Relaxed structures: Y2SSe2

In Y2SSe2, every Y atom was replaced by Sc, In, La or Lu. Each began in the structure of Y2SSe2, and the atoms and the lattice relaxed within its symmetry.

Lu2SSe2 (P-6m2), held on the lattice of Y2SSe2, relaxed in PBE (VASP):
{"group": "P-6m2", "cell": {"a": 4.376, "c": 9.062}, "sites": [["Lu", "1c", "1/3", "2/3", 0], ["Lu", "1f", "2/3", "1/3", 0.5], ["S", "1b", 0, 0, 0.5], ["Se", "2i", "2/3", "1/3", 0.1788]]}
